Relaxed structures: amorphous Fe65Co25Hf10

A learned potential made each cell by melting and quenching, and DFT then relaxed it at 0 K.

A cell of the glass, with its volume free (Co24Fe63Hf10), relaxed in r2SCAN:
97
Lattice="10.7114 0 0 0 10.7114 0 0 0 10.7114" pbc="T T T"
Co 5.697 9.965 0.081
Fe 3.742 8.623 0.253
Co 10.31 9.572 0.284
Fe 1.512 7.567 0.393
Fe 5.723 7.324 0.544
Fe 7.889 2.896 0.681
Hf 0.42 3.235 0.809
Fe 9.748 7.399 0.911
Fe 6.247 4.821 1.057
Fe 3.667 3.391 1.224
Fe 9.069 4.975 1.167
Fe 1.875 9.829 1.226
Fe 8.095 0.206 1.327
Fe 3.835 5.923 1.352
Co 2.278 1.55 1.657
Hf 5.808 1.69 1.777
Fe 7.631 6.898 1.801
Fe 10.647 0.513 1.902
Fe 0.789 5.882 1.884
Fe 3.879 10.558 2.205
Co 8.771 8.978 2.543
Fe 0.359 8.516 2.634
Hf 6.043 9.145 2.595
Fe 8.987 2.179 2.675
Co 2.23 4.324 2.755
Fe 5.564 6.323 2.933
Hf 2.951 7.79 2.935
Co 4.994 4.045 3.139
Fe 9.603 6.634 3.339
Fe 10.416 4.231 3.427
Hf 7.772 4.597 3.417
Fe 3.449 2.215 3.538
Fe 0.739 2.065 3.609
Fe 1.852 10.571 3.677
Fe 7.659 0.282 3.933
Fe 9.99 10.505 4.036
Fe 7.374 7.384 4.162
Fe 5.189 0.708 4.325
Fe 6.588 2.54 4.265
Co 3.621 5.471 4.419
Fe 1.023 6.07 4.486
Fe 3.818 9.563 4.739
Co 5.007 7.483 4.82
Co 1.926 3.535 4.945
Fe 1.043 8.659 4.932
Co 8.968 2.038 5.038
Fe 9.334 8.381 5.165
Co 6.177 5.333 5.275
Co 6.339 9.613 5.338
Co 2.903 1.18 5.6
Fe 8.766 6.019 5.755
Fe 2.837 7.333 5.804
Hf 4.572 3.274 5.85
Hf 0.428 0.777 6.211
Fe 7.701 3.768 6.278
Hf 10.464 3.902 6.277
Fe 8.586 10.419 6.322
Co 6.693 1.389 6.427
Co 6.803 7.609 6.412
Co 2.351 5.159 6.552
Co 4.658 0.195 6.712
Fe 0.392 6.69 6.83
Co 4.671 8.504 6.91
Fe 2.508 9.524 6.864
Fe 4.728 6.039 7.01
Fe 2.183 2.816 7.193
Fe 0.178 9.004 7.196
Fe 8.789 1.838 7.551
Fe 7.042 5.76 7.774
Fe 8.564 8.034 7.809
Fe 6.743 9.848 7.8
Co 6.034 3.583 7.908
Fe 9.401 5.676 8.143
Fe 2.33 0.684 8.247
Co 4.438 1.857 8.238
Co 3.634 4.322 8.384
Fe 0.3 2.107 8.613
Fe 1.06 4.478 8.601
Hf 2.692 7.083 8.623
Fe 9.623 10.389 8.72
Fe 5.981 7.796 8.846
Fe 4.286 9.827 8.828
Fe 9.336 3.604 9.284
Fe 10.387 7.909 9.31
Hf 6.844 1.201 9.435
Fe 1.752 9.436 9.427
Fe 5.105 5.646 9.629
Co 7.232 4.309 9.708
Fe 2.528 2.637 9.76
Fe 7.949 6.493 10.049
Fe 5.049 3.195 10.103
Fe 10.7 5.706 10.227
Fe 1.029 0.761 10.41
Co 9.381 1.333 10.361
Fe 2.443 5.042 10.498
Fe 7.868 8.96 10.475
Co 3.717 0.699 10.583

A cell of the glass, with its volume free (Co26Fe67Hf10), relaxed in r2SCAN:
103
Lattice="10.9219 0 0 0 10.9219 0 0 0 10.9219" pbc="T T T"
Fe 6.751 0.884 0.186
Co 2.691 6.567 0.247
Fe 4.345 0.026 0.267
Fe 9.486 4.051 0.278
Fe 9.216 1.685 0.435
Fe 9.84 6.495 0.394
Co 5.727 7.295 0.73
Fe 0.957 4.978 0.785
Fe 6.983 3.097 0.901
Co 8.52 10.449 1.008
Fe 2.687 3.092 1.148
Hf 4.596 4.897 1.107
Fe 2.156 0.8 1.198
Fe 7.909 8.187 1.173
Co 10.223 8.609 1.397
Hf 2.073 9.049 1.514
Hf 7.635 5.583 1.728
Co 6.089 9.821 1.685
Fe 4.745 1.989 1.887
Co 0.684 6.872 2.184
Co 10.815 10.764 2.227
Hf 0.301 2.469 2.359
Fe 4.573 8.243 2.534
Fe 6.883 1.152 2.649
Co 3.044 6.486 2.625
Fe 8.629 3.172 2.681
Fe 10.193 5.01 2.786
Fe 4.046 10.673 2.864
Fe 1.773 4.597 3.03
Fe 6.266 3.561 3.13
Co 9.074 1.015 3.203
Fe 6.81 7.848 3.288
Fe 8.641 9.607 3.317
Fe 5.452 5.905 3.391
Fe 2.771 2.025 3.549
Co 3.99 3.946 3.504
Fe 9.183 7.208 3.545
Fe 0.201 8.796 3.606
Fe 1.846 10.75 3.665
Fe 2.641 8.403 4.118
Fe 6.105 10.205 4.103
Fe 8.059 4.835 4.423
Fe 10.672 0.115 4.643
Fe 4.99 1.632 4.664
Co 7.331 2.118 4.918
Fe 3.476 5.858 4.864
Hf 0.667 6.387 4.882
Co 1.435 3.76 5.098
Fe 4.958 8.297 5.224
Hf 9.966 2.785 5.329
Fe 8.423 0.052 5.408
Fe 5.81 4.261 5.406
Fe 6.52 6.494 5.426
Co 7.571 8.639 5.446
Co 1.695 1.338 5.555
Fe 3.52 10.312 5.657
Fe 9.927 8.882 5.763
Fe 3.609 3.512 5.912
Co 1.243 9.495 5.9
Co 2.785 7.595 6.308
Hf 8.889 6.435 6.536
Co 8.166 3.825 6.839
Hf 6.063 10.59 6.767
Fe 10.485 0.555 7.002
Fe 6.073 2.559 6.987
Co 10.675 4.76 7.037
Co 2.162 5.293 7.02
Fe 4.582 6.024 7.032
Fe 3.884 1.457 7.135
Fe 8.199 1.409 7.353
Fe 0.673 7.272 7.436
Fe 6.725 7.684 7.6
Co 1.897 0.23 7.667
Hf 1.504 2.919 7.73
Fe 8.501 9.574 7.678
Fe 4.515 8.397 7.75
Co 6.604 5.187 7.852
Co 2.266 8.926 8.173
Fe 4.483 3.745 8.33
Fe 10.894 9.531 8.383
Fe 9.854 2.942 8.579
Fe 4.023 10.508 8.674
Fe 2.753 6.666 8.783
Co 9.815 7.127 8.814
Fe 5.743 1.169 8.955
Co 8.81 5.011 9.05
Fe 0.25 0.993 9.257
Fe 7.52 2.806 9.34
Fe 0.394 5.183 9.304
Co 8.722 0.301 9.407
Fe 5.107 6.605 9.424
Fe 2.966 1.692 9.687
Hf 6.414 9.391 9.823
Fe 2.775 4.351 9.905
Fe 7.613 6.877 9.951
Fe 9.171 8.868 10.11
Fe 1.998 10.315 10.06
Fe 6.469 4.789 10.17
Fe 0.846 7.865 10.173
Fe 3.76 8.519 10.273
Fe 4.953 2.745 10.502
Fe 0.744 2.901 10.5
Co 10.791 10.412 10.91

A cell of the glass, with its volume free (Co24Fe63Hf10), relaxed in r2SCAN:
97
Lattice="10.7262 0 0 0 10.7262 0 0 0 10.7262" pbc="T T T"
Co 7.793 5.982 0.014
Co 1.7 2.349 0.092
Fe 6.554 2.148 0.269
Fe 5.513 0.125 0.382
Hf 5.467 4.598 0.577
Fe 0.192 0.552 0.725
Fe 8.307 3.696 0.686
Fe 4.665 8.723 0.781
Co 1.546 6.348 0.854
Fe 4.153 2.235 1.449
Fe 10.582 2.854 1.569
Fe 6.01 6.976 1.574
Fe 8.514 7.514 1.658
Fe 8.549 1.534 1.755
Fe 1.844 4.163 1.868
Fe 9.218 9.909 1.938
Hf 10.067 5.381 2.043
Fe 3.632 5.907 2.041
Fe 2.692 8.072 2.076
Co 7.504 5.137 2.34
Fe 0.188 7.95 2.316
Fe 6.359 0.877 2.393
Fe 1.959 1.705 2.412
Co 1.263 10.084 2.404
Fe 6.817 9.16 2.561
Hf 3.901 10.348 2.744
Fe 6.1 3.279 2.767
Co 8.838 3.288 3.268
Fe 10.42 1.175 3.374
Co 1.419 6.074 3.423
Co 4.921 8.032 3.527
Co 5.29 5.419 3.602
Fe 3.247 4.073 3.829
Fe 7.199 6.808 3.777
Fe 4.32 1.904 3.873
Co 9.004 8.159 3.876
Fe 0.713 3.357 4.048
Fe 8.35 10.645 4.111
Fe 2.076 8.69 4.349
Fe 10.633 9.713 4.322
Fe 6.911 1.945 4.527
Co 5.702 10.574 4.462
Fe 3.344 6.687 4.619
Fe 7.425 4.528 4.867
Fe 9.81 5.027 4.976
Hf 1.974 0.773 5.073
Fe 0.149 7.314 5.148
Fe 6.935 8.763 5.082
Fe 5.261 3.682 5.28
Co 9.065 2.408 5.403
Fe 1.509 5.112 5.574
Co 5.669 6.795 5.645
Co 8.252 6.677 6.002
Co 9.974 0.431 6.141
Fe 4.908 1.249 6.113
Fe 2.861 3.007 6.127
Hf 4.211 9.214 6.147
Fe 7.414 0.228 6.293
Fe 9.185 8.853 6.293
Co 3.915 5.206 6.362
Fe 1.131 9.424 6.511
Co 6.934 2.72 6.751
Fe 2.066 7.188 6.771
Fe 8.597 4.328 7.029
Hf 0.221 3.101 7.082
Fe 6.409 5.39 7.32
Fe 10.615 5.914 7.538
Fe 6.69 8.287 7.458
Co 4.726 3.071 7.58
Fe 3.14 0.57 7.703
Fe 4.278 7.095 7.771
Fe 2.201 4.826 7.946
Co 8.747 1.695 7.959
Co 0.069 8.257 8.293
Fe 8.57 9.927 8.275
Fe 8.534 7.082 8.433
Fe 2.503 8.917 8.543
Hf 6.076 0.686 8.56
Co 2.303 2.552 8.619
Hf 0.455 0.284 8.676
Fe 4.508 4.944 8.846
Fe 6.844 3.605 9.031
Fe 4.823 9.086 9.039
Fe 9.136 4.703 9.248
Co 1.729 6.668 9.211
Co 6.011 6.704 9.467
Fe 4.389 2.497 9.803
Fe 9.898 2.434 9.942
Co 0.578 4.528 10.065
Fe 8.44 0.534 10.302
Fe 10.205 6.809 10.323
Fe 3.74 6.898 10.392
Hf 7.184 8.824 10.404
Fe 9.795 9.179 10.391
Hf 2.982 0.121 10.54
Fe 2.887 4.478 10.49
Fe 1.335 8.68 10.717

A cell of the glass, with its volume free (Co26Fe67Hf10), relaxed in r2SCAN:
103
Lattice="10.9102 0 0 0 10.9102 0 0 0 10.9102" pbc="T T T"
Hf 0.22 2.499 0.025
Fe 10.496 5.109 0.037
Fe 4.899 8.309 0.014
Co 8.464 2.891 0.301
Co 6.031 6.1 0.385
Co 2.295 9.349 0.455
Fe 1.347 6.846 0.564
Hf 9.407 7.506 0.685
Fe 4.894 1.541 0.926
Fe 6.042 3.676 0.949
Fe 2.548 0.807 0.955
Fe 7.102 8.81 0.973
Fe 0.352 10.887 1.211
Fe 3.132 3.147 1.317
Fe 8.202 5.136 1.274
Fe 7.21 0.711 1.534
Fe 3.797 5.512 1.49
Fe 1.291 4.603 1.796
Fe 4.593 10.156 1.828
Fe 9.062 9.946 1.871
Fe 9.529 1.45 1.981
Co 3.235 7.935 1.95
Fe 9.971 3.852 2.255
Co 5.472 7.507 2.279
Fe 0.651 8.571 2.262
Co 10.477 6.183 2.574
Fe 7.651 3.001 2.671
Fe 6.388 5.366 2.822
Co 7.916 7.259 2.763
Co 2.343 10.286 2.862
Hf 1.085 2.104 3.108
Fe 3.665 1.425 3.174
Fe 5.033 3.465 3.221
Fe 1.921 6.54 3.191
Co 5.971 1.224 3.459
Hf 6.766 9.53 3.575
Fe 0.015 10.677 3.625
Fe 2.804 4.101 3.709
Fe 9.634 8.63 3.693
Fe 4.359 6.023 3.897
Fe 8.539 0.547 4.114
Fe 4.187 8.386 4.225
Co 9.538 2.691 4.293
Fe 0.465 4.615 4.267
Hf 8.649 5.282 4.456
Co 6.509 7.121 4.674
Fe 1.577 8.948 4.738
Co 4.465 10.592 4.675
Fe 0.006 7.006 4.849
Fe 7.108 2.704 5
Fe 2.284 0.413 5.252
Co 6.095 4.828 5.358
Co 2.58 6.848 5.41
Fe 6.623 0.349 5.74
Co 0.19 1.31 5.68
Hf 4.468 2.322 5.753
Co 1.892 2.994 5.785
Fe 3.675 4.838 5.863
Fe 10.488 10.016 5.927
Hf 8.609 8.149 6.093
Fe 5.921 9.053 6.295
Fe 8.871 1.548 6.419
Fe 10.386 3.475 6.421
Fe 5.024 6.826 6.43
Fe 1.309 5.247 6.516
Fe 3.282 8.867 6.606
Fe 8.052 3.971 6.924
Fe 9.953 5.833 6.859
Co 4.237 0.045 7.025
Fe 0.783 7.822 7.011
Co 1.562 10.297 7.349
Co 8.353 10.428 7.324
Fe 7.434 6.173 7.429
Fe 6.776 2.067 7.523
Co 2.352 1.535 7.639
Fe 5.424 4.402 7.586
Fe 3.088 6.484 7.815
Fe 10.666 1.072 8.048
Fe 2.975 3.944 8.004
Co 10.269 9.529 8.326
Fe 6.216 10.754 8.269
Fe 0.631 3.569 8.482
Fe 4.691 8.49 8.499
Co 4.714 2.206 8.599
Co 8.869 2.434 8.754
Fe 9.837 7.256 8.807
Co 9.406 4.681 8.897
Fe 0.956 6.028 8.923
Co 5.566 6.364 8.984
Fe 1.966 8.483 9.082
Hf 7.399 8.478 9.078
Fe 7.01 4.087 9.47
Hf 3.77 10.753 9.625
Fe 1.114 0.104 9.761
Fe 2.725 2.285 9.9
Co 7.969 6.191 9.951
Fe 6.544 1.813 10.068
Fe 4.535 4.172 10.1
Fe 3.439 6.626 10.202
Hf 8.94 0.175 10.252
Fe 2.122 4.589 10.423
Fe 0.052 9.062 10.512
Fe 6.152 10.42 10.623
